Relaxed structures from a DFT study of 4H-SiC (P63mc) with Ga on 1.56% of the C sites (7.6×10²⁰ cm⁻³); periodic array of neutral dopants, site beside 4 Si (hexagonal), at the undoped r2SCAN lattice

They can include metastable forms, forms that only their symmetry keeps from distorting, and reference structures, such as a clean host or a free molecule. Many lattices were held, and may come from another functional.

A doped cell (63 C, 1 Ga and 64 Si atoms, net moment 1 μB), relaxed in r2SCAN on the undoped crystal's lattice:
128
Lattice="0 0 10.0772 12.3113 0 0 -6.1556 10.6619 0" pbc="T T T"
Si 3.086 0.003 0.007
Si 6.147 0.003 0.007
Si 1.546 2.671 0.007
Si 4.617 2.665 0.003
Si 7.688 2.671 0.007
Si 10.772 2.663 0.002
Si -3.078 5.331 0.001
Si 0.001 5.331 0.001
Si 3.076 5.322 0.007
Si 6.157 5.322 0.007
Si -1.539 7.997 0.001
Si 1.541 7.998 0.002
Si 7.693 7.998 0.002
C 0.045 0.026 1.802
C 9.188 0.026 1.802
C 4.617 7.944 1.802
C 3.084 0.001 1.891
C 6.15 0.001 1.891
C 1.543 2.67 1.891
C 4.617 2.665 1.889
C 7.691 2.67 1.891
C 10.772 2.662 1.895
C -3.078 5.331 1.89
C 0 5.331 1.89
C 3.076 5.325 1.891
C 6.158 5.325 1.891
C -1.539 7.996 1.89
C 1.542 7.998 1.895
C 7.691 7.998 1.895
Si 4.617 9.773 2.231
Si 0.008 1.772 2.51
Si 3.08 1.778 2.52
Si 6.154 1.778 2.52
Si 9.226 1.772 2.51
Si -1.539 4.441 2.521
Si 1.539 4.443 2.52
Si 4.617 4.44 2.52
Si 7.695 4.443 2.52
Si -3.079 7.108 2.521
Si 0.001 7.108 2.521
Si 3.086 7.104 2.51
Si 6.148 7.104 2.51
Si -4.617 9.782 2.51
Si -1.539 9.773 2.52
Si 1.539 9.782 2.51
C 0.034 1.832 4.411
C 3.084 1.78 4.416
C 6.15 1.78 4.416
C 9.199 1.832 4.411
C -1.539 4.444 4.415
C 1.534 4.445 4.412
C 4.617 4.436 4.416
C 7.699 4.445 4.412
C -3.076 7.107 4.415
C -0.002 7.107 4.415
C 3.048 7.051 4.411
C 6.186 7.051 4.411
C -4.552 9.776 4.411
C -1.539 9.768 4.412
C 1.475 9.776 4.411
Ga 4.617 9.773 4.387
Si 3.112 0.004 5.041
Si 6.122 0.004 5.041
Si -1.539 2.668 5.037
Si 1.559 2.693 5.041
Si 4.617 2.665 5.043
Si 7.674 2.693 5.041
Si -3.076 5.332 5.039
Si -0.002 5.332 5.039
Si 3.064 5.3 5.041
Si 6.169 5.3 5.041
Si -4.614 7.995 5.037
Si -1.539 7.994 5.039
Si 1.536 7.995 5.037
Si 0.22 0.127 5.154
Si 9.014 0.127 5.154
Si 4.617 7.742 5.154
C 3.087 0.002 6.929
C 6.146 0.002 6.929
C -1.539 2.667 6.922
C 1.545 2.673 6.929
C 4.617 2.665 6.932
C 7.688 2.673 6.929
C -3.078 5.331 6.928
C 0 5.331 6.928
C 3.075 5.322 6.929
C 6.159 5.322 6.929
C -4.615 7.995 6.922
C -1.539 7.996 6.928
C 1.537 7.995 6.922
C 0.044 0.025 7.004
C 9.189 0.025 7.004
C 4.617 7.946 7.004
Si 1.576 0.91 7.591
Si 4.617 0.89 7.566
Si 7.658 0.91 7.591
Si 10.772 0.899 7.561
Si 0.002 3.555 7.56
Si 3.079 3.553 7.566
Si 6.155 3.553 7.566
Si 9.232 3.555 7.56
Si -1.539 6.219 7.559
Si 1.539 6.218 7.56
Si 4.617 6.177 7.591
Si 7.694 6.218 7.56
Si -3.076 8.886 7.56
Si -0.001 8.886 7.56
Si 3.069 8.88 7.561
Si 6.165 8.88 7.561
C 10.772 0.894 9.443
C 3.073 8.882 9.443
C 6.161 8.882 9.443
C 1.574 0.909 9.454
C 4.617 0.89 9.456
C 7.66 0.909 9.454
C 0.001 3.553 9.455
C 3.08 3.553 9.456
C 6.154 3.553 9.456
C 9.232 3.553 9.455
C -1.539 6.219 9.454
C 1.541 6.219 9.455
C 4.617 6.179 9.454
C 7.693 6.219 9.455
C -3.078 8.887 9.455
C 0.001 8.887 9.455
Si 0.028 0.016 10.028
Si 9.205 0.016 10.028
Si 4.617 7.964 10.028

A doped cell (63 C, 1 Ga and 64 Si atoms, net moment 1 μB), relaxed in r2SCAN on the undoped crystal's lattice:
128
Lattice="0 0 10.0772 12.3113 0 0 -6.1556 10.6619 0" pbc="T T T"
Si 6.156 0.002 0
Si 4.617 2.666 0.005
Si 7.694 2.666 0.005
Si 0 5.332 0.001
Si 3.08 5.33 0
Si 6.156 5.33 0.005
Si 9.232 5.33 0
Si -1.538 7.996 0.001
Si 1.538 7.996 0.001
Ga 0 0 1.845
C 3.144 0.005 1.887
C 6.156 0.004 1.885
C 9.168 0.005 1.887
C 1.576 2.72 1.887
C 4.619 2.667 1.893
C 7.692 2.667 1.893
C 10.735 2.72 1.887
C 0 5.336 1.89
C 3.082 5.329 1.885
C 6.156 5.328 1.893
C 9.23 5.329 1.885
C 4.588 7.937 1.887
C 7.723 7.937 1.887
C -1.534 7.994 1.89
C 1.534 7.994 1.89
Si 3.083 1.78 2.53
Si 6.156 1.778 2.522
Si 9.228 1.78 2.53
Si 4.618 4.442 2.522
Si 7.693 4.442 2.522
Si -1.555 4.472 2.52
Si 1.555 4.472 2.52
Si -3.06 7.079 2.52
Si 0 7.108 2.521
Si 3.06 7.079 2.52
Si 6.156 7.102 2.53
Si -1.505 9.773 2.52
Si 1.505 9.773 2.52
Si 0 2.028 2.624
Si -4.399 9.648 2.624
Si 4.399 9.648 2.624
C 3.075 1.775 4.423
C 6.156 1.776 4.417
C 9.236 1.775 4.423
C 4.616 4.443 4.417
C 7.695 4.443 4.417
C -1.542 4.454 4.412
C 1.542 4.454 4.412
C -3.07 7.1 4.412
C 0 7.108 4.415
C 3.07 7.1 4.412
C 6.156 7.111 4.423
C -1.528 9.77 4.412
C 1.528 9.77 4.412
C 0 1.832 4.481
C -4.569 9.746 4.481
C 4.569 9.746 4.481
Si 0 0 5.004
Si 6.156 0.001 5.044
Si 4.618 2.666 5.042
Si 7.694 2.666 5.042
Si -3.078 5.331 5.044
Si 0 5.334 5.041
Si 3.078 5.331 5.044
Si 6.156 5.33 5.042
Si -1.536 7.995 5.041
Si 1.536 7.995 5.041
Si -1.55 2.69 5.059
Si 1.55 2.69 5.059
Si -4.601 7.974 5.059
Si 4.601 7.974 5.059
Si -3.051 10.66 5.059
Si 3.051 10.66 5.059
C 0 0 6.903
C 6.156 0.001 6.931
C -1.549 2.686 6.925
C 1.549 2.686 6.925
C 4.619 2.667 6.93
C 7.693 2.667 6.93
C -3.079 5.331 6.931
C 0 5.333 6.929
C 3.079 5.331 6.931
C 6.156 5.329 6.93
C -4.604 7.978 6.925
C -1.537 7.996 6.929
C 1.537 7.996 6.929
C 4.604 7.978 6.925
C -3.055 10.66 6.925
C 3.055 10.66 6.925
Si 1.566 0.904 7.508
Si 10.746 0.904 7.508
Si 6.156 8.854 7.508
Si 4.623 0.892 7.566
Si 7.688 0.892 7.566
Si 0 3.556 7.558
Si 3.084 3.557 7.566
Si 6.156 3.554 7.563
Si 9.227 3.557 7.566
Si -1.539 6.219 7.561
Si 1.539 6.219 7.561
Si 4.617 6.212 7.566
Si 7.694 6.212 7.566
Si -3.076 8.884 7.558
Si 0 8.885 7.561
Si 3.076 8.884 7.558
C 1.584 0.914 9.369
C 10.728 0.914 9.369
C 6.156 8.833 9.369
C 4.621 0.89 9.456
C 7.69 0.89 9.456
C 0 3.554 9.453
C 3.082 3.557 9.456
C 6.156 3.554 9.458
C 9.229 3.557 9.456
C -1.54 6.219 9.455
C 1.54 6.219 9.455
C 4.616 6.214 9.456
C 7.695 6.214 9.456
C -3.077 8.885 9.453
C 0 8.886 9.455
C 3.077 8.885 9.453
Si 0 0 9.782
Si 3.078 0.001 10.068
Si 9.233 0.001 10.068
Si 1.54 2.665 10.068
Si 10.771 2.665 10.068
Si 4.618 7.995 10.068
Si 7.694 7.995 10.068
